Relaxed structures: R-3 CaSnF6(01-12) on Fm-3m CaF2(110)

2 cells of CaSnF6(01-12) on 3 of CaF2(110), with [2-1-10] along [001]; the film is strained by +4.8% and −2.2% in the plane and +0.6% along its normal. The learned potential PET-MAD placed the film on the substrate, for up to three pairs of terminations. DFT then relaxed up to 6 Å on each side of the interface, with the rest of the substrate held and the rest of the film rigid, and the same atoms of each slab alone.

The interface (40 Ca, 120 F and 10 Sn atoms), relaxed in r2SCAN+rVV10:
170
Lattice="0 5.4269 0 -11.5121 0 0 0 0 50.4" pbc="T T F"
F -11.509 1.426 6.515
F -7.672 1.426 6.515
F -3.835 1.426 6.515
F -11.509 4 6.523
F -7.671 4 6.523
F -3.834 4 6.523
Ca -9.591 2.713 6.703
Ca -5.753 2.713 6.703
Ca -1.916 2.713 6.703
Ca -11.511 0 8.374
Ca -7.673 0 8.374
Ca -3.836 0 8.374
F -9.591 1.349 8.477
F -5.754 1.349 8.477
F -1.917 1.349 8.477
F -9.591 4.078 8.479
F -5.754 4.078 8.479
F -1.916 4.078 8.479
F -11.511 1.355 10.361
F -7.673 1.355 10.361
F -3.836 1.355 10.361
Ca -9.593 2.713 10.397
Ca -5.755 2.713 10.397
Ca -1.918 2.713 10.397
F -7.674 4.071 10.362
F -3.836 4.071 10.362
F 0.001 4.071 10.362
Ca -7.675 0 12.291
Ca -3.837 0 12.291
Ca 0 0 12.291
F -9.593 1.357 12.291
F -5.756 1.357 12.291
F -1.919 1.357 12.291
F -9.593 4.07 12.291
F -5.756 4.07 12.291
F -1.919 4.07 12.291
F -7.675 1.357 14.209
F -3.837 1.357 14.209
F 0 1.357 14.209
Ca -9.593 2.713 14.209
Ca -5.756 2.713 14.209
Ca -1.919 2.713 14.209
F -7.675 4.07 14.209
F -3.837 4.07 14.209
F 0 4.07 14.209
Ca -7.675 0 16.128
Ca -3.837 0 16.128
Ca 0 0 16.128
F -9.593 1.357 16.128
F -5.756 1.357 16.128
F -1.919 1.357 16.128
F -9.593 4.07 16.128
F -5.756 4.07 16.128
F -1.919 4.07 16.128
F -7.675 1.357 18.047
F -3.837 1.357 18.047
F 0 1.357 18.047
Ca -9.593 2.713 18.047
Ca -5.756 2.713 18.047
Ca -1.919 2.713 18.047
F -7.675 4.07 18.047
F -3.837 4.07 18.047
F 0 4.07 18.047
Ca -7.658 0.004 19.937
F -9.584 4.058 19.908
Ca -0.005 5.411 19.949
Ca -3.852 0.009 19.976
F -9.605 1.33 19.957
F -5.7 1.387 19.984
F -1.971 1.355 19.982
F -5.79 4.082 19.999
F -1.878 4.059 19.988
F -0.091 1.329 21.839
F -7.597 1.412 21.774
Ca -9.586 2.646 21.829
F -3.813 4.076 21.817
Ca -1.899 2.729 21.934
F -11.333 4.051 21.885
F -7.822 4.094 21.89
Ca -5.782 2.842 22.017
F -3.866 1.426 22.07
F -1.849 4.302 23.474
F -5.731 4.627 23.462
Ca -7.718 0.119 23.637
F -9.626 1.274 23.568
Ca -11.473 5.392 23.715
Ca -3.672 0.008 23.765
F -1.706 1.438 24.187
F -6.406 1.856 24.244
F -9.392 4.135 24.275
F -3.862 3.418 25.073
F -11.413 3.443 25.251
F -4.738 0.414 25.947
F -10.803 0.43 25.981
F -8.011 5.279 25.951
F -2.19 5.216 26.274
Sn -9.78 4.174 26.369
Ca -6.645 1.62 26.483
Ca -1.008 1.855 26.502
F -8.62 2.601 26.451
Sn -3.842 4.275 26.828
F -5.589 3.476 27.217
F -2.819 2.756 27.519
F -11.056 3.238 27.591
F -9.199 4.849 28.16
F -3.767 5.248 28.504
F -6.405 0.868 28.594
F -0.694 0.888 28.6
F -4.482 2.469 29.85
F -7.153 3.161 29.885
F -1.372 3.2 29.947
F -10.153 2.373 29.975
Sn -6.138 1.564 30.429
Sn -0.382 1.564 30.429
Ca -9.018 4.279 30.429
Ca -3.262 4.279 30.429
F -7.808 0.683 31.015
F -2.052 0.683 31.015
F -10.895 5.381 30.987
F -5.138 5.381 30.987
F -5.825 2.331 32.226
F -0.069 2.331 32.226
F -8.674 3.507 32.517
F -2.918 3.507 32.517
F -6.692 5.159 33.729
F -0.936 5.159 33.729
F -9.361 0.461 33.76
F -3.605 0.461 33.76
Ca -11.242 1.566 34.314
Ca -5.486 1.566 34.314
Sn -8.362 4.277 34.314
Sn -2.606 4.277 34.314
F -7.362 2.668 34.872
F -1.606 2.668 34.872
F -10.032 3.396 34.901
F -4.276 3.396 34.901
F -8.049 5.044 36.111
F -2.293 5.044 36.111
F -10.898 0.794 36.403
F -5.141 0.794 36.403
F -8.916 2.446 37.614
F -3.16 2.446 37.614
F -5.829 3.175 37.645
F -0.073 3.175 37.645
Sn -10.586 1.564 38.199
Sn -4.83 1.564 38.199
Ca -7.71 4.279 38.199
Ca -1.954 4.279 38.199
F -9.575 5.393 38.749
F -3.819 5.393 38.749
F -6.51 0.698 38.771
F -0.754 0.698 38.771
F -10.314 2.345 39.993
F -4.558 2.345 39.993
F -7.39 3.586 40.336
F -1.634 3.586 40.336
F -11.216 5.193 41.537
F -5.46 5.193 41.537
F -8.237 0.45 41.563
F -2.481 0.45 41.563
Ca -10.056 1.606 42.048
Ca -4.3 1.606 42.048
Sn -7.144 4.323 42.163
Sn -1.388 4.323 42.163
F -6.11 2.705 42.663
F -0.354 2.705 42.663
F -8.811 3.362 42.686
F -3.055 3.362 42.686
F -6.901 5.188 43.859
F -1.145 5.188 43.859

The strained slab of R-3 CaSnF6(01-12) alone (10 Ca, 60 F and 10 Sn atoms), relaxed in r2SCAN+rVV10:
80
Lattice="0 5.4269 0 -11.5121 0 0 0 0 32" pbc="T T F"
F -10.685 3.175 6.647
F -2.779 3.074 6.723
F -8.213 5.103 7.154
F -5.031 5.303 7.29
F -10.794 0.359 7.649
F -2.321 0.082 7.782
Ca -6.749 1.186 8.037
Ca -0.941 1.863 8.009
Sn -9.736 4.17 8.043
Sn -3.678 4.111 8.131
F -8.46 2.637 8.21
F -5.197 2.814 8.172
F -11.168 3.377 9.138
F -2.539 2.937 9.241
F -9.027 4.93 9.728
F -4.061 4.963 9.864
F -6.488 0.8 10.147
F -0.68 0.905 10.109
F -4.487 2.428 11.356
F -7.16 3.159 11.375
F -10.163 2.375 11.451
F -1.338 3.244 11.563
Sn -6.151 1.565 11.941
Sn -0.395 1.565 11.941
Ca -9.031 4.28 11.941
Ca -3.275 4.28 11.941
F -7.821 0.684 12.527
F -2.064 0.684 12.527
F -10.907 5.382 12.498
F -5.151 5.382 12.498
F -5.838 2.332 13.738
F -0.082 2.332 13.738
F -8.686 3.509 14.029
F -2.93 3.509 14.029
F -6.705 5.16 15.241
F -0.949 5.16 15.241
F -9.374 0.462 15.272
F -3.618 0.462 15.272
Ca -11.255 1.567 15.826
Ca -5.498 1.567 15.826
Sn -8.375 4.278 15.826
Sn -2.619 4.278 15.826
F -7.375 2.669 16.383
F -1.619 2.669 16.383
F -10.044 3.397 16.412
F -4.288 3.397 16.412
F -8.062 5.046 17.623
F -2.305 5.046 17.623
F -10.91 0.795 17.914
F -5.154 0.795 17.914
F -8.929 2.447 19.126
F -3.173 2.447 19.126
F -5.842 3.176 19.157
F -0.086 3.176 19.157
Sn -10.599 1.565 19.711
Sn -4.843 1.565 19.711
Ca -7.722 4.28 19.711
Ca -1.966 4.28 19.711
F -6.522 0.699 20.282
F -0.766 0.699 20.282
F -9.588 5.394 20.261
F -3.831 5.394 20.261
F -10.327 2.346 21.505
F -4.571 2.346 21.505
F -7.403 3.588 21.847
F -1.647 3.588 21.847
F -11.229 5.194 23.049
F -5.473 5.194 23.049
F -8.25 0.451 23.074
F -2.494 0.451 23.074
Ca -10.069 1.607 23.56
Ca -4.312 1.607 23.56
Sn -7.157 4.324 23.674
Sn -1.4 4.324 23.674
F -6.123 2.706 24.175
F -0.367 2.706 24.175
F -8.824 3.363 24.198
F -3.068 3.363 24.198
F -6.914 5.189 25.371
F -1.158 5.189 25.371
